Relaxed structures from a DFT study of the step O-H* + HfBr4 → O-HfBr3* + HBr on α-cristobalite SiO2(101) with 4.9 single silanols per nm²

They can include metastable forms, forms that only their symmetry keeps from distorting, and reference structures, such as a clean host or a free molecule. Many lattices were held, and may come from another functional. Learned potentials proposed many of the starting structures, and made any amorphous part.

A slab (3 Br, 15 H, 1 Hf, 64 O and 32 Si atoms), relaxed in r2SCAN+rVV10 with the first 40 atoms held:
115
Lattice="12.8567 0 0 -2.0524 12.6918 0 0 0 21" pbc="T T F"
H 7.08 2.814 4.75
H 3.353 5.987 4.75
H -0.375 9.16 4.75
H 8.755 12.333 4.75
H 1.73 0.184 5.224
H 10.859 3.357 5.224
H 7.132 6.53 5.224
H 3.405 9.703 5.224
O 5.86 1.102 6.082
Si 6.589 2.542 6.105
O 2.133 4.275 6.082
Si 2.862 5.715 6.105
O 11.262 7.448 6.082
Si -0.866 8.888 6.105
O 7.535 10.621 6.082
Si 8.264 12.061 6.105
O 9.267 0.518 6.524
O 5.539 3.691 6.524
O 1.812 6.864 6.524
O 10.941 10.037 6.524
Si 2.254 0.295 6.593
O 0 2.816 6.648
Si 11.383 3.467 6.593
O 9.129 5.989 6.648
Si 7.656 6.64 6.593
O 5.402 9.162 6.648
Si 3.929 9.813 6.593
O 1.675 12.335 6.648
O 2.383 1.84 7.04
O 11.512 5.013 7.04
O 7.785 8.186 7.04
O 4.058 11.358 7.04
Si 5.232 0.017 7.095
Si 1.505 3.19 7.095
Si 10.634 6.363 7.095
Si 6.907 9.536 7.095
O 7.806 2.577 7.164
O 4.078 5.75 7.164
O 0.351 8.923 7.164
O 9.481 12.096 7.164
Si 9.105 1.718 7.609
O 10.409 2.672 7.618
Si 5.378 4.896 7.608
O 6.683 5.847 7.616
Si 1.645 8.062 7.596
O 2.953 9.016 7.619
Si 10.784 11.238 7.605
O -0.774 12.198 7.613
O 5.225 0.661 8.579
O 1.527 3.836 8.568
O 10.649 7 8.575
O 6.967 10.166 8.577
O 8.905 1.154 9.116
O 5.185 4.368 9.125
O 1.397 7.457 9.071
O 10.628 10.662 9.106
O 5.497 8.479 9.949
Si 4.566 0.413 10.029
O 0.061 2.16 9.967
Si 0.843 3.578 10.001
O 9.235 5.311 10.004
Si 9.995 6.746 10.025
Si 6.308 9.882 10.015
O 1.726 11.689 10.003
O -0.181 4.78 10.332
O 5.267 11.083 10.33
O 3.581 1.623 10.426
O 8.966 7.942 10.368
Si 1.906 7.649 10.592
Si 11.084 10.878 10.649
Si 9.388 1.339 10.656
Si 5.655 4.567 10.666
O 3.383 7.014 10.752
O 10.866 0.744 10.881
O 7.126 3.954 10.891
O -0.306 10.262 10.939
O 2.054 9.215 10.953
O -1.655 12.448 11.012
O 5.764 0.383 11.124
Si 12.414 1.128 11.122
O 9.466 2.894 11.076
O 2.002 3.602 11.123
O 5.754 6.122 11.112
O 11.164 6.779 11.14
Si 4.891 7.485 11.075
Si 1.256 10.608 11.124
Si 8.676 4.302 11.153
O 7.431 9.888 11.17
Si 5.03 12.217 11.447
Si 3.331 2.784 11.54
Si -0.394 5.888 11.498
Si 8.785 9.059 11.539
O 8.354 0.499 11.595
O 4.607 3.773 11.605
O 0.893 6.871 11.584
O 10.011 10.113 11.573
O 5.005 8.366 12.447
O -0.222 1.835 12.574
O 8.871 5.012 12.606
O 1.668 11.222 12.566
H 4.955 10.441 12.839
O 4.652 11.372 12.846
O -0.741 5.155 12.907
H 0.644 1.714 12.987
O 2.96 2.161 12.988
H -0.397 4.264 13.046
H 9.771 5.024 12.96
H 8.49 7.42 13.028
O 8.659 8.368 12.989
H 4.623 8.057 13.276
H 3.676 1.965 13.611
Hf 2.71 11.613 14.13
Br 5.802 1.217 14.442
Br 3.58 9.538 15.235
Br 0.806 12.038 15.664

A slab (3 Br, 15 H, 1 Hf, 64 O and 32 Si atoms), relaxed in rev-vdW-DF2 with the first 40 atoms held:
115
Lattice="12.8567 0 0 -2.0524 12.6918 0 0 0 21" pbc="T T F"
H 7.08 2.814 4.75
H 3.353 5.987 4.75
H -0.375 9.16 4.75
H 8.755 12.333 4.75
H 1.73 0.184 5.224
H 10.859 3.357 5.224
H 7.132 6.53 5.224
H 3.405 9.703 5.224
O 5.86 1.102 6.082
Si 6.589 2.542 6.105
O 2.133 4.275 6.082
Si 2.862 5.715 6.105
O 11.262 7.448 6.082
Si -0.866 8.888 6.105
O 7.535 10.621 6.082
Si 8.264 12.061 6.105
O 9.267 0.518 6.524
O 5.539 3.691 6.524
O 1.812 6.864 6.524
O 10.941 10.037 6.524
Si 2.254 0.295 6.593
O 0 2.816 6.648
Si 11.383 3.467 6.593
O 9.129 5.989 6.648
Si 7.656 6.64 6.593
O 5.402 9.162 6.648
Si 3.929 9.813 6.593
O 1.675 12.335 6.648
O 2.383 1.84 7.04
O 11.512 5.013 7.04
O 7.785 8.186 7.04
O 4.058 11.358 7.04
Si 5.232 0.017 7.095
Si 1.505 3.19 7.095
Si 10.634 6.363 7.095
Si 6.907 9.536 7.095
O 7.806 2.577 7.164
O 4.078 5.75 7.164
O 0.351 8.923 7.164
O 9.481 12.096 7.164
Si 9.107 1.714 7.63
O 10.418 2.674 7.649
Si 5.38 4.891 7.629
O 6.693 5.848 7.648
Si 1.646 8.057 7.618
Si 10.784 11.233 7.626
O -0.764 12.198 7.646
O 2.962 9.016 7.65
O 5.229 0.665 8.594
O 1.531 3.845 8.58
O 10.652 7.014 8.585
O 6.972 10.177 8.588
O 8.895 1.137 9.144
O 1.383 7.439 9.099
O 10.606 10.646 9.134
O 5.172 4.348 9.153
O 0.068 2.141 9.989
Si 0.838 3.58 10.02
O 9.239 5.298 10.021
Si 9.988 6.753 10.042
O 5.498 8.468 9.965
Si 6.3 9.89 10.033
O 1.73 11.671 10.031
Si 4.56 0.414 10.054
O -0.214 4.778 10.345
O 5.235 11.09 10.34
O 3.548 1.624 10.441
O 8.935 7.944 10.383
Si 1.919 7.618 10.626
Si 9.402 1.316 10.692
Si 5.67 4.542 10.7
Si 11.092 10.85 10.683
O 3.399 6.953 10.769
O 10.882 0.685 10.907
O 7.143 3.895 10.911
O -0.296 10.192 10.946
O 2.103 9.192 10.996
O 9.522 2.88 11.117
Si 4.906 7.463 11.105
O -1.603 12.427 11.06
O 5.752 0.41 11.177
Si 12.433 1.104 11.162
O 1.993 3.632 11.163
Si 8.695 4.282 11.187
O 5.804 6.106 11.153
O 11.159 6.81 11.175
O 7.417 9.916 11.212
Si 1.267 10.579 11.16
Si -0.411 5.882 11.535
Si 5.017 12.213 11.491
Si 3.317 2.782 11.581
O 0.904 6.848 11.642
Si 8.766 9.054 11.582
O 10.014 10.1 11.634
O 8.359 0.49 11.653
O 4.617 3.759 11.664
O 5.005 8.358 12.486
O -0.219 1.824 12.624
O 1.648 11.195 12.623
O 8.874 5.005 12.651
O -0.79 5.134 12.945
H 4.943 10.405 12.866
O 4.638 11.348 12.892
H 0.66 1.709 13.04
O 2.93 2.148 13.036
H 9.785 5.006 13.012
O 8.618 8.346 13.037
H -0.443 4.232 13.081
H 8.485 7.381 13.062
H 4.629 8.035 13.325
H 3.659 1.927 13.654
Hf 2.681 11.551 14.213
Br 5.741 1.17 14.56
Br 3.605 9.483 15.311
Br 0.76 11.902 15.752

A slab (3 Br, 15 H, 1 Hf, 64 O and 32 Si atoms), relaxed in PBEsol with the first 40 atoms held:
115
Lattice="12.8567 0 0 -2.0524 12.6918 0 0 0 21" pbc="T T F"
H 7.08 2.814 4.75
H 3.353 5.987 4.75
H -0.375 9.16 4.75
H 8.755 12.333 4.75
H 1.73 0.184 5.224
H 10.859 3.357 5.224
H 7.132 6.53 5.224
H 3.405 9.703 5.224
O 5.86 1.102 6.082
Si 6.589 2.542 6.105
O 2.133 4.275 6.082
Si 2.862 5.715 6.105
O 11.262 7.448 6.082
Si -0.866 8.888 6.105
O 7.535 10.621 6.082
Si 8.264 12.061 6.105
O 9.267 0.518 6.524
O 5.539 3.691 6.524
O 1.812 6.864 6.524
O 10.941 10.037 6.524
Si 2.254 0.295 6.593
O 0 2.816 6.648
Si 11.383 3.467 6.593
O 9.129 5.989 6.648
Si 7.656 6.64 6.593
O 5.402 9.162 6.648
Si 3.929 9.813 6.593
O 1.675 12.335 6.648
O 2.383 1.84 7.04
O 11.512 5.013 7.04
O 7.785 8.186 7.04
O 4.058 11.358 7.04
Si 5.232 0.017 7.095
Si 1.505 3.19 7.095
Si 10.634 6.363 7.095
Si 6.907 9.536 7.095
O 7.806 2.577 7.164
O 4.078 5.75 7.164
O 0.351 8.923 7.164
O 9.481 12.096 7.164
Si 9.108 1.716 7.626
O 10.416 2.673 7.637
Si 5.382 4.895 7.626
O 6.692 5.849 7.634
Si 1.646 8.06 7.612
O 2.958 9.017 7.639
Si 10.786 11.237 7.621
O -0.765 12.197 7.634
O 5.221 0.641 8.6
O 1.535 3.833 8.58
O 10.656 7.003 8.584
O 6.97 10.164 8.59
O 8.91 1.16 9.148
O 1.385 7.451 9.094
O 10.616 10.677 9.136
O 5.196 4.389 9.163
O 0.059 2.14 9.981
Si 0.838 3.569 10.014
O 9.221 5.305 10.012
Si 9.986 6.746 10.034
O 5.471 8.48 9.958
Si 6.299 9.881 10.033
Si 4.564 0.411 10.064
O 1.708 11.688 10.071
O -0.207 4.771 10.326
O 5.257 11.095 10.342
O 3.58 1.641 10.443
O 8.951 7.95 10.364
Si 1.884 7.634 10.629
Si 9.378 1.346 10.704
Si 5.648 4.597 10.72
Si 11.063 10.882 10.694
O 3.367 6.997 10.799
O 10.861 0.75 10.96
O 7.12 3.982 10.985
O 2.04 9.202 11.007
O -0.329 10.244 10.988
O 9.46 2.904 11.136
Si 4.868 7.515 11.122
O -1.656 12.45 11.092
O 5.757 0.396 11.177
Si 12.417 1.144 11.18
O 1.986 3.617 11.158
Si 8.683 4.328 11.21
O 5.75 6.154 11.191
O 11.151 6.791 11.166
O 7.409 9.884 11.211
Si 1.236 10.598 11.191
Si -0.421 5.862 11.517
Si 5.019 12.205 11.495
Si 3.32 2.791 11.576
O 0.877 6.842 11.631
Si 8.766 9.04 11.571
O 9.987 10.112 11.623
O 8.345 0.498 11.653
O 4.594 3.793 11.658
O 4.972 8.451 12.469
O -0.193 1.895 12.618
O 8.946 5.067 12.648
O 1.642 11.179 12.659
H 4.914 10.363 12.802
O -0.812 5.095 12.911
H 9.884 5.056 12.948
O 4.643 11.322 12.882
H 0.716 1.819 12.981
O 2.927 2.164 13.027
H -0.504 4.169 13.001
H 8.586 7.337 13.018
O 8.631 8.313 13.012
H 4.565 8.195 13.323
H 3.656 1.862 13.618
Hf 2.72 11.475 14.215
Br 5.668 1.12 14.551
Br 3.677 9.39 15.246
Br 0.878 11.72 15.843
